Relaxed structures: Fm-3m TiN(100) on P4/nmm LaOCl(001)

2 cells of TiN(100) on 1 of LaOCl(001), with [010] along [100]; the film is strained by −3.1% and −3.1% in the plane and +1.2% along its normal. The learned potential PET-MAD placed the film on the substrate, for up to three pairs of terminations. DFT then relaxed up to 6 Å on each side of the interface, with the rest of the substrate held and the rest of the film rigid, and the same atoms of each slab alone.

The interface (6 Cl, 6 La, 12 N, 6 O and 12 Ti atoms), relaxed in r2SCAN+rVV10:
42
Lattice="4.0991 0 0 0 4.0991 0 0 0 46.08" pbc="T T F"
Cl 2.048 0.003 6.826
La 0.003 2.049 8.24
O 0.005 0.001 9.454
O 2.054 2.05 9.451
La 2.052 0.002 10.662
Cl 0 2.05 12.014
Cl 2.05 0 13.817
La 0 2.05 15.148
O 0 0 16.36
O 2.05 2.05 16.36
La 2.05 0 17.573
Cl 0 2.05 18.904
Cl 2.05 0 20.706
La 4.097 2.049 22.033
O 2.047 2.049 23.25
O 4.097 4.098 23.25
La 2.047 4.098 24.458
Cl 4.094 2.048 25.807
N 2.036 2.045 28.438
N 4.085 4.095 28.438
Ti 4.085 2.045 28.529
Ti 2.036 4.095 28.608
N 4.085 2.045 30.575
N 2.036 4.095 30.564
Ti 2.036 2.045 30.668
Ti 4.085 4.095 30.669
Ti 4.085 2.045 32.711
Ti 2.035 4.094 32.719
N 2.035 2.045 32.801
N 4.085 4.095 32.801
Ti 2.035 2.045 34.915
N 4.085 2.044 34.884
N 2.036 4.094 34.884
Ti 4.085 4.095 34.915
N 2.034 2.042 37.035
Ti 4.082 2.042 37.013
Ti 2.032 4.092 37.013
N 4.083 4.092 37.035
Ti 2.034 2.043 39.047
Ti 4.084 4.092 39.047
N 4.084 2.045 39.266
N 2.035 4.094 39.266

The strained slab of Fm-3m TiN(100) alone (12 N and 12 Ti atoms), relaxed in r2SCAN+rVV10:
24
Lattice="4.0991 0 0 0 4.0991 0 0 0 24" pbc="T T F"
N 2.042 2.048 6.583
N 4.091 4.098 6.583
Ti 4.091 2.048 6.765
Ti 2.042 4.098 6.765
Ti 2.042 2.048 8.843
N 4.091 2.048 8.752
N 2.042 4.098 8.752
Ti 4.091 4.098 8.843
Ti 4.091 2.048 10.888
Ti 2.042 4.098 10.888
N 2.042 2.048 10.97
N 4.091 4.098 10.97
Ti 2.042 2.049 13.087
N 4.092 2.048 13.056
N 2.042 4.097 13.056
Ti 4.091 4.098 13.087
N 2.04 2.046 15.207
Ti 4.088 2.046 15.185
Ti 2.039 4.096 15.185
N 4.09 4.096 15.207
Ti 2.041 2.046 17.219
Ti 4.09 4.096 17.219
N 4.091 2.048 17.438
N 2.041 4.098 17.438
